Relaxed structures from a DFT study of Al on Si's site at the C core of the basal 30° Shockley partial in SiC (P63mc)

They can include metastable forms and reference structures, such as a clean host or a free molecule. Learned potentials proposed many of the starting structures, and made any amorphous part.

The defect in the dipole's cell (AlC448Si447, charge +1), relaxed in r2SCAN:
896
Lattice="19.1785 -20.1684 -0.681 18.2296 20.1684 0.7312 0 0 12.3107" pbc="T T T"
C 20.726 -0.31 0.032
Si 17.147 0.312 0.041
Si 20.822 -2.201 0.146
C 15.402 -0.332 0.093
Si 11.863 0.267 0.053
C 17.268 -17.957 0.182
Si 20.838 -17.333 0.189
C 20.886 -15.442 0.244
C 20.9 -5.352 0.249
Si 19.105 -4.729 0.235
C 19.06 -2.833 0.167
C 24.452 -2.791 0.201
Si 15.492 -2.218 0.198
Si 26.235 -2.169 0.235
C 15.552 -15.434 0.278
Si 19.117 -14.808 0.254
C 19.14 -12.913 0.288
C 24.5 -12.927 0.312
Si 15.588 -12.284 0.322
Si 20.928 -12.291 0.29
C 15.592 -10.403 0.324
C 20.932 -10.398 0.303
Si 17.371 -9.771 0.302
Si 22.715 -9.766 0.324
C 17.363 -7.879 0.287
C 22.707 -7.861 0.32
Si 15.582 -7.259 0.301
Si 20.919 -7.246 0.287
C 15.564 -5.376 0.275
Si 13.782 -4.754 0.313
Si 24.476 -4.703 0.285
C 13.746 -2.866 0.277
Si 10.247 -2.313 0.336
C 13.806 -12.903 0.362
C 10.257 -10.392 0.428
C 26.287 -10.4 0.382
Si 12.037 -9.771 0.376
Si 28.071 -9.774 0.45
C 12.033 -7.893 0.357
Si 10.253 -7.281 0.418
Si 26.285 -7.224 0.392
C 10.249 -5.414 0.422
C 26.282 -5.304 0.361
C 28.067 -7.855 0.474
Si 8.478 -4.781 0.495
Si 29.892 -4.71 0.533
C 8.483 -2.908 0.533
C 31.669 -5.347 0.588
C 29.925 -2.795 0.585
Si 4.999 -2.22 0.646
Si 8.648 0.253 0.575
C 3.217 -2.845 0.66
Si 31.747 -2.199 0.672
C 5.07 -0.329 0.743
C 31.844 -0.297 0.812
Si 3.326 0.313 0.771
Si 35.422 0.322 0.825
Si 30.129 0.377 0.866
C 8.788 2.081 0.912
C 3.421 2.202 0.867
Si 7.051 2.775 0.922
Si 33.748 2.85 0.95
C 30.209 2.247 1.012
C 7.09 4.684 0.996
Si 5.311 5.333 0.963
Si 7.112 7.858 1.041
Si 28.501 2.947 1.147
Si 10.692 5.304 1.135
Si 32.025 5.382 1.064
C 10.697 7.228 1.115
C 28.478 4.795 1.167
C 26.709 7.293 1.238
Si 12.472 7.854 1.205
Si 28.486 7.91 1.174
C 12.467 9.759 1.215
Si 24.925 10.403 1.23
C 24.928 12.28 1.224
Si 12.472 12.918 1.243
C 25 2.268 1.337
C 12.5 4.683 1.266
C 23.183 4.756 1.333
Si 16.074 5.348 1.334
Si 26.705 5.424 1.251
C 16.054 7.247 1.287
C 21.385 7.266 1.315
Si 17.825 7.877 1.308
Si 23.151 7.901 1.29
C 17.818 9.766 1.294
C 23.15 9.776 1.268
Si 14.248 10.389 1.261
Si 19.595 10.4 1.294
C 14.253 12.294 1.279
C 19.602 12.293 1.299
Si 17.827 12.915 1.306
Si 23.158 12.911 1.27
C 17.85 14.805 1.334
C 23.172 14.79 1.299
Si 16.081 15.437 1.331
Si 21.41 15.432 1.334
C 14.362 2.189 1.423
C 19.713 2.216 1.44
Si 12.532 2.775 1.38
Si 17.918 2.838 1.436
Si 23.21 2.878 1.389
C 17.869 4.726 1.366
Si 21.398 5.378 1.352
C 16.127 17.334 1.389
Si 17.923 17.963 1.408
Si 19.808 0.322 1.55
Si 25.092 0.394 1.49
C 17.996 19.859 1.486
C 18.067 -0.322 1.585
C 23.383 -0.294 1.558
Si 14.453 0.3 1.604
C 19.928 -17.959 1.712
Si 18.171 -17.327 1.73
C 16.398 -2.846 1.737
C 21.741 -2.819 1.706
Si 18.151 -2.21 1.693
Si 23.508 -2.188 1.707
C 12.67 -0.36 1.693
C 18.214 -15.439 1.787
Si 16.452 -14.801 1.817
Si 21.797 -14.817 1.793
C 21.818 -12.916 1.826
Si 18.255 -12.288 1.832
Si 23.609 -12.298 1.849
C 18.26 -10.401 1.839
Si 20.04 -9.769 1.839
C 14.695 -7.881 1.848
C 20.032 -7.871 1.827
Si 18.248 -7.252 1.819
C 18.228 -5.364 1.785
C 23.584 -5.334 1.824
Si 16.441 -4.738 1.796
Si 21.782 -4.72 1.782
C 27.192 -2.74 1.839
Si 12.828 -2.233 1.808
C 16.471 -12.912 1.851
Si 12.925 -12.272 1.911
C 12.926 -10.399 1.906
C 23.61 -10.397 1.869
Si 14.703 -9.769 1.867
Si 25.394 -9.766 1.914
C 25.388 -7.848 1.921
Si 12.913 -7.263 1.884
Si 23.598 -7.236 1.863
C 12.895 -5.38 1.868
Si 11.113 -4.753 1.944
Si 27.185 -4.681 1.911
Si 9.364 -9.77 1.976
C 9.362 -7.899 1.963
Si 7.589 -7.272 2.023
Si 28.966 -7.234 2.03
C 7.597 -5.402 2.045
C 28.973 -5.317 2.044
C 11.067 -2.832 1.95
Si 5.838 -4.747 2.103
Si 32.58 -4.725 2.149
Si 7.666 -2.252 2.117
Si 29.017 -2.187 2.116
C 5.874 -2.858 2.16
C 32.623 -2.822 2.21
Si 2.348 -2.208 2.21
C 7.823 -0.369 2.195
Si 34.43 -2.203 2.252
C 2.415 -0.314 2.287
C 29.15 -0.272 2.348
C 34.505 -0.305 2.347
Si 0.667 0.319 2.307
Si 6.03 0.289 2.274
Si 32.757 0.335 2.375
C 6.123 2.174 2.441
Si 4.351 2.817 2.425
C 32.842 2.221 2.482
C 4.394 4.713 2.484
Al 9.792 2.717 2.595
Si 31.107 2.876 2.556
C 9.794 4.734 2.631
C 31.124 4.753 2.607
Si 8.017 5.314 2.561
C 8 7.236 2.584
C 27.593 2.337 2.711
Si 29.372 5.419 2.692
C 29.374 7.289 2.701
Si 9.794 7.842 2.652
C 9.787 9.758 2.678
Si 11.569 10.389 2.745
Si 27.604 0.542 2.756
C 25.825 4.793 2.812
Si 13.391 5.326 2.806
C 13.376 7.234 2.762
C 24.043 7.283 2.828
Si 15.151 7.865 2.813
Si 25.815 7.91 2.782
C 15.145 9.762 2.807
C 20.486 9.771 2.832
C 25.815 9.777 2.761
Si 16.924 10.394 2.83
Si 22.26 10.405 2.812
C 11.569 12.303 2.768
C 16.931 12.293 2.84
C 22.267 12.29 2.811
Si 15.152 12.914 2.827
Si 20.494 12.916 2.838
C 11.708 2.11 2.926
C 22.36 2.231 2.947
Si 25.82 2.937 2.855
C 15.195 4.714 2.874
C 20.529 4.737 2.903
Si 18.742 5.362 2.898
Si 24.045 5.406 2.857
C 18.722 7.256 2.855
Si 20.49 7.888 2.851
C 15.174 14.81 2.855
C 20.515 14.801 2.867
Si 18.749 15.436 2.882
C 18.791 17.33 2.937
C 17.048 2.206 2.985
Si 15.242 2.821 2.96
Si 20.572 2.851 2.966
C 15.41 -0.334 3.139
C 20.71 -0.312 3.106
C 26.039 -0.267 3.085
Si 17.151 0.311 3.098
Si 22.446 0.339 3.071
C 19.055 -2.834 3.246
Si 20.815 -2.201 3.224
C 17.266 -17.956 3.257
Si 20.839 -17.333 3.263
C 20.886 -15.442 3.321
Si 19.118 -14.808 3.331
C 15.565 -5.376 3.349
C 20.898 -5.353 3.326
Si 19.104 -4.73 3.313
C 13.746 -2.869 3.334
C 24.445 -2.794 3.281
Si 15.491 -2.22 3.263
Si 26.225 -2.167 3.32
Si 11.814 0.268 3.302
C 15.551 -15.433 3.354
C 13.806 -12.902 3.439
C 19.14 -12.913 3.365
C 24.498 -12.923 3.391
Si 15.588 -12.284 3.398
Si 20.928 -12.291 3.367
C 15.592 -10.403 3.399
C 20.932 -10.398 3.38
Si 17.371 -9.77 3.379
Si 22.715 -9.767 3.402
C 12.034 -7.893 3.434
C 17.363 -7.879 3.363
C 22.706 -7.862 3.398
Si 15.583 -7.259 3.378
Si 20.918 -7.247 3.365
C 26.279 -5.305 3.442
Si 13.783 -4.755 3.386
Si 24.474 -4.704 3.365
C 10.257 -10.39 3.505
C 26.287 -10.4 3.464
Si 12.037 -9.77 3.452
Si 28.072 -9.774 3.527
Si 10.253 -7.283 3.486
Si 26.284 -7.224 3.472
C 10.248 -5.417 3.492
C 28.067 -7.854 3.552
Si 8.477 -4.786 3.584
Si 29.89 -4.703 3.614
C 8.475 -2.918 3.645
Si 10.23 -2.306 3.599
C 31.667 -5.344 3.666
C 3.217 -2.845 3.732
C 29.919 -2.786 3.666
Si 5 -2.22 3.716
Si 31.74 -2.194 3.752
C 5.079 -0.328 3.788
Si 3.33 0.312 3.828
C 31.827 -0.291 3.892
Si 8.594 0.28 3.85
Si 35.42 0.323 3.899
C 3.423 2.201 3.942
Si 30.101 0.381 3.987
Si 7.051 2.794 4.029
Si 33.746 2.851 4.026
Si 5.307 5.338 4.04
C 8.778 2.115 4.146
C 30.196 2.253 4.092
C 7.082 4.696 4.074
Si 32.024 5.383 4.141
Si 7.112 7.859 4.116
C 10.223 -0.502 4.16
Si 28.48 2.952 4.248
C 28.479 4.805 4.242
Si 10.693 5.303 4.186
C 10.697 7.227 4.208
C 12.507 4.692 4.337
Si 26.705 5.428 4.33
C 26.708 7.297 4.315
Si 12.472 7.853 4.286
Si 28.486 7.912 4.251
C 12.467 9.759 4.293
C 23.149 9.777 4.346
Si 14.248 10.39 4.339
Si 24.925 10.404 4.307
C 24.929 12.281 4.3
Si 12.471 12.92 4.321
Si 23.158 12.911 4.345
C 24.989 2.26 4.415
Si 12.553 2.79 4.429
C 17.868 4.725 4.445
C 23.181 4.756 4.411
Si 16.073 5.347 4.412
Si 21.398 5.379 4.43
C 16.053 7.246 4.365
C 21.384 7.267 4.393
Si 17.825 7.877 4.386
Si 23.15 7.903 4.368
C 17.818 9.766 4.372
Si 19.595 10.4 4.372
C 14.252 12.295 4.356
C 19.602 12.293 4.377
Si 17.827 12.915 4.384
C 17.85 14.806 4.412
C 23.173 14.791 4.371
Si 16.081 15.437 4.408
Si 21.41 15.433 4.409
C 14.383 2.193 4.515
C 19.711 2.215 4.521
Si 17.916 2.836 4.517
Si 23.21 2.875 4.467
C 16.127 17.335 4.464
Si 17.922 17.964 4.485
C 23.35 -0.294 4.62
Si 19.798 0.321 4.63
Si 25.068 0.374 4.57
C 17.994 19.859 4.562
C 18.049 -0.321 4.666
Si 14.542 0.3 4.673
C 19.929 -17.96 4.788
Si 18.171 -17.328 4.806
C 16.387 -2.843 4.816
C 21.733 -2.823 4.782
Si 18.143 -2.209 4.772
Si 23.496 -2.185 4.782
C 12.859 -0.375 4.76
C 18.214 -15.439 4.864
Si 16.451 -14.801 4.895
Si 21.792 -14.813 4.871
C 16.47 -12.911 4.929
C 21.816 -12.914 4.905
Si 18.254 -12.288 4.909
Si 23.608 -12.298 4.927
C 18.259 -10.401 4.917
C 23.609 -10.397 4.948
Si 14.709 -9.774 4.944
Si 20.04 -9.769 4.916
C 14.706 -7.893 4.926
C 20.03 -7.871 4.905
Si 18.246 -7.252 4.897
Si 23.597 -7.238 4.941
C 12.929 -5.419 4.946
C 18.224 -5.364 4.863
C 23.581 -5.337 4.902
Si 16.436 -4.736 4.874
Si 21.78 -4.722 4.86
C 27.192 -2.738 4.914
Si 12.877 -2.259 4.885
Si 12.926 -12.268 4.989
C 12.928 -10.396 4.983
Si 25.394 -9.766 4.993
C 9.365 -7.891 5.041
C 25.387 -7.849 5.001
Si 12.931 -7.283 4.962
Si 11.154 -4.834 5.018
Si 27.186 -4.675 4.989
C 11.17 -3.008 5.02
Si 9.366 -9.767 5.054
Si 7.588 -7.274 5.101
Si 28.966 -7.232 5.108
C 7.589 -5.407 5.125
C 28.973 -5.318 5.122
Si 5.828 -4.755 5.181
Si 32.582 -4.725 5.226
C 5.84 -2.874 5.24
Si 7.601 -2.252 5.199
Si 29.015 -2.159 5.208
C 32.627 -2.823 5.283
Si 2.354 -2.208 5.286
Si 34.431 -2.202 5.327
C 7.609 -0.373 5.297
C 2.432 -0.314 5.362
C 34.512 -0.305 5.418
Si 0.674 0.318 5.382
Si 5.93 0.303 5.365
Si 32.767 0.337 5.448
C 29.141 -0.256 5.473
C 6.086 2.188 5.525
Si 4.332 2.829 5.507
C 32.843 2.223 5.556
Si 31.104 2.877 5.632
C 4.386 4.72 5.562
Si 8.007 5.305 5.631
Si 9.784 2.729 5.668
C 9.798 4.653 5.7
C 31.125 4.756 5.684
C 8.009 7.224 5.661
Si 9.796 7.848 5.73
C 27.586 2.376 5.783
Si 29.375 5.43 5.765
C 13.377 7.232 5.842
C 29.376 7.298 5.777
C 9.787 9.76 5.758
C 25.816 9.78 5.838
Si 11.569 10.389 5.822
C 11.569 12.303 5.846
C 10.245 -0.515 5.9
Si 25.83 2.941 5.919
C 25.82 4.801 5.888
Si 13.391 5.324 5.882
Si 24.045 5.409 5.934
C 18.723 7.256 5.932
C 24.042 7.287 5.905
Si 15.152 7.864 5.892
Si 20.491 7.888 5.929
Si 25.815 7.912 5.86
C 15.144 9.761 5.885
C 20.486 9.772 5.91
Si 16.924 10.394 5.907
Si 22.261 10.406 5.89
C 16.93 12.292 5.918
C 22.268 12.292 5.889
Si 15.152 12.914 5.905
Si 20.495 12.917 5.916
C 15.175 14.81 5.932
C 20.516 14.802 5.944
C 11.643 2.153 5.961
C 22.362 2.23 6.028
Si 15.244 2.824 6.043
Si 20.574 2.85 6.045
C 15.194 4.715 5.957
C 20.53 4.737 5.981
Si 18.743 5.363 5.976
Si 18.75 15.437 5.96
C 18.794 17.331 6.014
C 25.947 -0.285 6.091
Si 22.447 0.337 6.145
Si 27.581 0.559 6.139
C 17.049 2.206 6.072
C 20.71 -0.313 6.187
Si 11.87 0.268 6.202
Si 17.15 0.312 6.199
C 17.266 -17.956 6.333
Si 20.834 -17.333 6.344
C 19.055 -2.835 6.323
Si 20.814 -2.203 6.302
C 15.406 -0.331 6.253
C 15.551 -15.433 6.432
C 20.884 -15.442 6.399
Si 19.116 -14.808 6.409
C 19.139 -12.913 6.443
Si 20.927 -12.291 6.445
C 17.363 -7.879 6.442
Si 20.918 -7.247 6.443
C 15.565 -5.376 6.431
C 20.897 -5.354 6.405
Si 19.103 -4.73 6.391
Si 24.47 -4.705 6.442
C 13.747 -2.865 6.436
C 24.432 -2.802 6.355
Si 15.493 -2.218 6.355
Si 26.203 -2.15 6.374
C 13.805 -12.901 6.517
C 24.501 -12.927 6.468
Si 15.588 -12.284 6.477
C 15.593 -10.403 6.48
C 20.931 -10.398 6.458
C 26.288 -10.403 6.54
Si 12.038 -9.77 6.531
Si 17.371 -9.77 6.457
Si 22.714 -9.767 6.48
C 12.034 -7.893 6.513
C 22.706 -7.862 6.476
Si 15.583 -7.259 6.456
Si 26.284 -7.221 6.55
C 26.279 -5.301 6.519
Si 13.782 -4.754 6.47
Si 10.25 -2.314 6.491
C 10.258 -10.39 6.583
Si 28.071 -9.773 6.605
C 28.066 -7.854 6.629
Si 10.253 -7.282 6.573
C 10.25 -5.415 6.577
C 31.671 -5.347 6.743
Si 8.479 -4.783 6.651
Si 29.895 -4.704 6.688
C 8.487 -2.911 6.69
C 29.935 -2.796 6.739
Si 8.664 0.253 6.74
C 3.215 -2.846 6.815
Si 4.997 -2.221 6.801
Si 31.754 -2.194 6.827
C 5.066 -0.33 6.899
Si 3.322 0.312 6.926
C 31.874 -0.295 6.966
Si 35.42 0.323 6.975
Si 30.149 0.355 7.037
C 3.416 2.202 7.024
C 8.851 2.117 7.149
Si 7.051 2.783 7.088
Si 33.746 2.851 7.102
C 7.09 4.684 7.149
Si 5.306 5.334 7.116
C 30.202 2.248 7.166
Si 32.023 5.383 7.218
Si 7.114 7.854 7.194
Si 28.487 2.984 7.296
C 28.49 4.831 7.319
Si 10.695 5.291 7.273
C 10.691 7.212 7.28
Si 28.487 7.912 7.329
C 12.5 4.684 7.418
Si 26.709 5.431 7.402
C 16.055 7.248 7.443
C 26.708 7.3 7.392
Si 12.472 7.849 7.362
Si 23.151 7.902 7.446
C 12.465 9.755 7.371
C 17.818 9.767 7.449
C 23.15 9.777 7.424
Si 14.248 10.387 7.416
Si 19.595 10.401 7.45
Si 24.925 10.403 7.386
C 14.252 12.293 7.434
C 24.928 12.28 7.379
Si 12.473 12.919 7.399
Si 23.158 12.911 7.425
C 25.002 2.255 7.49
Si 12.521 2.783 7.512
Si 23.22 2.872 7.544
C 17.87 4.727 7.523
C 23.184 4.755 7.489
Si 16.075 5.35 7.49
Si 21.4 5.377 7.508
C 21.385 7.266 7.471
Si 17.826 7.877 7.464
C 19.602 12.293 7.454
Si 17.827 12.915 7.461
C 17.85 14.806 7.489
C 23.172 14.79 7.454
Si 16.081 15.437 7.485
Si 21.409 15.432 7.489
C 16.126 17.335 7.541
Si 25.07 0.362 7.629
C 14.347 2.19 7.587
C 19.715 2.216 7.6
Si 17.92 2.838 7.596
Si 17.922 17.964 7.561
C 17.995 19.859 7.637
C 18.069 -0.322 7.746
C 23.352 -0.298 7.713
Si 19.81 0.322 7.711
Si 14.454 0.3 7.763
C 19.923 -17.96 7.866
Si 18.168 -17.327 7.884
C 18.213 -15.439 7.942
Si 21.795 -14.817 7.948
C 18.228 -5.365 7.941
Si 21.78 -4.722 7.938
C 16.399 -2.847 7.894
C 21.734 -2.823 7.862
Si 18.151 -2.21 7.851
Si 23.499 -2.188 7.86
C 12.668 -0.352 7.854
Si 16.45 -14.802 7.972
C 16.47 -12.912 8.007
C 21.818 -12.916 7.981
Si 18.254 -12.288 7.987
Si 23.609 -12.298 8.005
C 18.26 -10.401 7.995
C 23.609 -10.397 8.025
Si 14.704 -9.768 8.022
Si 20.04 -9.769 7.995
C 14.695 -7.88 8.004
C 20.031 -7.872 7.984
Si 12.914 -7.263 8.04
Si 18.248 -7.253 7.975
Si 23.597 -7.237 8.02
C 12.895 -5.38 8.024
C 23.582 -5.335 7.982
Si 16.441 -4.738 7.952
C 27.206 -2.719 7.982
Si 12.829 -2.232 7.965
Si 12.926 -12.269 8.068
C 12.928 -10.397 8.062
Si 9.364 -9.771 8.132
Si 25.394 -9.767 8.07
C 9.362 -7.9 8.118
C 25.387 -7.849 8.077
Si 11.114 -4.755 8.099
Si 27.191 -4.665 8.062
C 11.069 -2.833 8.106
Si 7.589 -7.274 8.178
Si 28.966 -7.232 8.184
C 7.597 -5.403 8.2
C 28.975 -5.317 8.198
Si 5.838 -4.749 8.258
Si 32.583 -4.727 8.304
C 5.874 -2.859 8.315
Si 7.665 -2.257 8.268
Si 29.052 -2.169 8.279
C 7.822 -0.369 8.345
C 32.63 -2.824 8.364
Si 2.346 -2.208 8.364
Si 34.434 -2.203 8.407
C 2.411 -0.315 8.441
Si 6.023 0.286 8.427
C 34.521 -0.306 8.503
Si 0.663 0.319 8.461
Si 32.776 0.332 8.53
Si 27.647 0.555 8.517
C 29.28 -0.292 8.574
C 6.119 2.173 8.593
C 32.848 2.221 8.635
Si 4.342 2.817 8.578
C 4.392 4.712 8.639
Si 31.109 2.874 8.702
Si 8.002 5.303 8.713
C 8.008 7.221 8.739
Si 9.777 2.723 8.766
C 9.793 4.645 8.78
C 31.126 4.754 8.763
Si 29.377 5.429 8.846
Si 9.794 7.843 8.807
C 9.787 9.756 8.834
C 27.626 2.373 8.863
C 13.377 7.231 8.918
C 29.376 7.297 8.861
Si 25.816 7.91 8.937
C 25.816 9.777 8.917
Si 11.569 10.387 8.9
C 11.569 12.301 8.923
Si 25.855 2.932 8.989
C 15.194 4.714 9.03
C 25.83 4.795 8.962
Si 13.392 5.325 8.959
Si 24.051 5.405 9.009
C 18.723 7.256 9.011
C 24.044 7.283 8.982
Si 15.153 7.864 8.969
Si 20.491 7.888 9.007
C 15.144 9.76 8.962
C 20.486 9.771 8.988
Si 16.924 10.394 8.985
Si 22.26 10.405 8.968
C 16.931 12.292 8.996
C 22.267 12.29 8.967
Si 15.153 12.913 8.982
Si 20.494 12.916 8.994
C 15.177 14.809 9.01
C 20.514 14.801 9.022
Si 18.748 15.436 9.038
C 11.609 2.136 9.058
C 17.044 2.206 9.142
C 22.366 2.23 9.105
Si 15.237 2.823 9.115
Si 20.577 2.851 9.123
C 20.532 4.737 9.059
Si 18.744 5.363 9.054
C 18.789 17.33 9.092
C 26.078 -0.244 9.2
Si 22.457 0.34 9.229
C 15.41 -0.335 9.296
C 20.718 -0.312 9.273
Si 17.152 0.311 9.257
C 17.267 -17.957 9.414
Si 20.834 -17.333 9.418
C 19.058 -2.834 9.404
C 24.454 -2.787 9.429
Si 15.492 -2.221 9.42
Si 20.818 -2.202 9.382
C 15.552 -15.434 9.511
C 20.885 -15.442 9.476
Si 19.116 -14.808 9.486
C 19.14 -12.913 9.52
C 24.499 -12.924 9.546
Si 20.928 -12.291 9.522
C 20.932 -10.398 9.536
Si 17.371 -9.771 9.535
C 17.363 -7.879 9.519
Si 15.583 -7.259 9.533
Si 20.918 -7.247 9.521
C 15.565 -5.376 9.505
C 20.899 -5.353 9.484
Si 13.783 -4.755 9.542
Si 19.105 -4.73 9.47
Si 24.479 -4.697 9.516
C 13.746 -2.867 9.491
Si 26.237 -2.135 9.452
Si 11.792 0.257 9.454
C 13.806 -12.902 9.595
Si 15.588 -12.284 9.554
C 15.592 -10.403 9.555
C 26.288 -10.404 9.617
Si 12.037 -9.771 9.607
Si 22.715 -9.767 9.558
C 12.034 -7.894 9.59
C 22.706 -7.862 9.554
Si 10.253 -7.284 9.642
Si 26.285 -7.22 9.624
C 10.248 -5.418 9.647
C 26.283 -5.3 9.592
C 10.257 -10.391 9.663
Si 28.071 -9.773 9.682
C 28.067 -7.854 9.705
Si 8.476 -4.789 9.738
C 31.672 -5.35 9.821
Si 29.897 -4.713 9.767
C 8.474 -2.921 9.798
C 29.938 -2.808 9.824
Si 10.229 -2.315 9.753
C 3.216 -2.845 9.886
Si 4.998 -2.221 9.87
Si 31.756 -2.195 9.909
C 5.074 -0.329 9.939
Si 3.325 0.312 9.982
Si 8.591 0.263 9.989
C 31.877 -0.297 10.06
Si 35.423 0.322 10.058
Si 30.153 0.361 10.095
C 3.417 2.201 10.094
C 8.808 2.137 10.221
C 30.22 2.242 10.248
Si 7.033 2.798 10.172
Si 33.747 2.85 10.181
C 7.081 4.694 10.228
Si 5.302 5.339 10.196
C 10.217 -0.508 10.313
Si 32.024 5.382 10.295
Si 7.114 7.854 10.274
Si 28.508 2.951 10.361
C 28.488 4.805 10.403
Si 10.696 5.291 10.356
C 10.691 7.212 10.355
Si 12.472 7.847 10.44
Si 28.487 7.911 10.409
C 12.465 9.754 10.449
C 12.504 4.688 10.491
Si 26.712 5.423 10.479
C 16.054 7.246 10.52
C 21.386 7.266 10.549
C 26.71 7.294 10.47
Si 17.826 7.876 10.542
Si 23.152 7.901 10.522
C 17.818 9.766 10.527
C 23.15 9.776 10.502
Si 14.248 10.387 10.494
Si 19.595 10.4 10.527
Si 24.925 10.403 10.463
C 14.253 12.291 10.512
C 19.602 12.293 10.532
C 24.929 12.281 10.456
Si 12.473 12.917 10.476
Si 17.827 12.915 10.539
Si 23.158 12.911 10.501
C 23.172 14.791 10.527
C 25.007 2.27 10.563
Si 12.531 2.794 10.593
Si 23.219 2.877 10.619
C 17.868 4.725 10.6
C 23.186 4.756 10.565
Si 16.074 5.348 10.568
Si 21.401 5.378 10.585
C 17.85 14.805 10.568
Si 16.081 15.436 10.564
Si 21.409 15.432 10.564
C 16.127 17.334 10.621
Si 17.922 17.963 10.642
Si 25.117 0.397 10.681
C 14.361 2.191 10.659
C 19.713 2.215 10.675
Si 17.917 2.836 10.671
C 17.996 19.858 10.721
C 18.053 -0.32 10.824
C 23.399 -0.291 10.79
Si 14.536 0.298 10.826
Si 19.803 0.322 10.788
C 19.93 -17.961 10.945
C 21.746 -2.818 10.938
Si 18.146 -2.209 10.928
Si 23.515 -2.186 10.935
C 12.848 -0.367 10.911
Si 18.171 -17.328 10.963
C 18.214 -15.44 11.02
Si 21.792 -14.813 11.027
C 18.225 -5.363 11.019
Si 16.436 -4.737 11.03
Si 21.785 -4.719 11.015
C 16.389 -2.843 10.972
Si 12.873 -2.258 11.04
Si 16.451 -14.802 11.05
C 16.47 -12.911 11.085
C 21.816 -12.914 11.059
Si 12.926 -12.271 11.146
Si 18.255 -12.288 11.065
Si 23.608 -12.298 11.084
C 12.928 -10.398 11.139
C 18.259 -10.401 11.073
C 23.61 -10.397 11.103
Si 14.708 -9.775 11.1
Si 20.04 -9.769 11.072
Si 25.394 -9.765 11.146
C 14.706 -7.894 11.081
C 20.03 -7.871 11.061
Si 12.93 -7.284 11.117
Si 18.246 -7.252 11.053
Si 23.598 -7.235 11.096
C 12.928 -5.42 11.101
C 23.586 -5.332 11.056
Si 27.188 -4.675 11.139
C 27.2 -2.732 11.065
Si 9.365 -9.767 11.21
C 9.365 -7.892 11.197
C 25.388 -7.847 11.153
Si 11.153 -4.835 11.174
C 11.168 -3.009 11.175
Si 7.588 -7.274 11.257
Si 28.966 -7.235 11.262
C 7.589 -5.407 11.28
C 28.973 -5.321 11.276
Si 5.827 -4.755 11.337
Si 7.599 -2.252 11.348
Si 29.028 -2.186 11.343
Si 32.583 -4.728 11.382
C 5.839 -2.874 11.393
C 32.63 -2.827 11.445
Si 2.355 -2.208 11.443
C 7.605 -0.371 11.435
Si 34.434 -2.204 11.487
C 2.433 -0.314 11.518
Si 0.675 0.318 11.54
Si 5.925 0.303 11.515
C 29.18 -0.277 11.583
C 34.519 -0.307 11.586
Si 32.777 0.333 11.607
C 6.082 2.187 11.665
C 32.85 2.22 11.717
Si 4.329 2.829 11.655
C 4.385 4.72 11.717
Si 9.779 2.729 11.838
Si 31.115 2.875 11.779
C 31.127 4.753 11.842
Si 8.005 5.304 11.795
C 8.009 7.223 11.818
Si 27.621 0.541 11.902
C 27.604 2.336 11.931
C 9.796 4.652 11.86
Si 29.375 5.42 11.922
C 29.375 7.29 11.938
Si 9.796 7.848 11.885
C 9.786 9.76 11.909
C 25.829 4.792 12.042
Si 13.389 5.321 12.045
C 13.377 7.229 11.996
Si 15.152 7.863 12.047
Si 25.817 7.909 12.014
C 15.144 9.76 12.04
C 25.817 9.778 11.994
Si 11.569 10.388 11.978
Si 22.261 10.406 12.045
C 11.569 12.302 12.001
C 22.268 12.292 12.044
C 10.239 -0.517 12.052
C 11.636 2.153 12.124
Si 25.83 2.937 12.075
C 15.193 4.713 12.109
C 20.532 4.736 12.135
Si 18.743 5.362 12.13
Si 24.048 5.405 12.087
C 18.723 7.256 12.088
C 24.045 7.283 12.06
Si 20.491 7.888 12.084
C 20.486 9.771 12.065
Si 16.924 10.393 12.063
C 16.931 12.292 12.073
Si 15.153 12.913 12.06
Si 20.495 12.917 12.071
C 15.176 14.808 12.088
C 20.516 14.802 12.1
Si 18.75 15.436 12.116
C 17.046 2.206 12.22
C 22.368 2.231 12.179
Si 15.24 2.822 12.193
Si 20.576 2.85 12.198
C 18.794 17.331 12.171
C 26.069 -0.262 12.324
Si 22.467 0.342 12.301
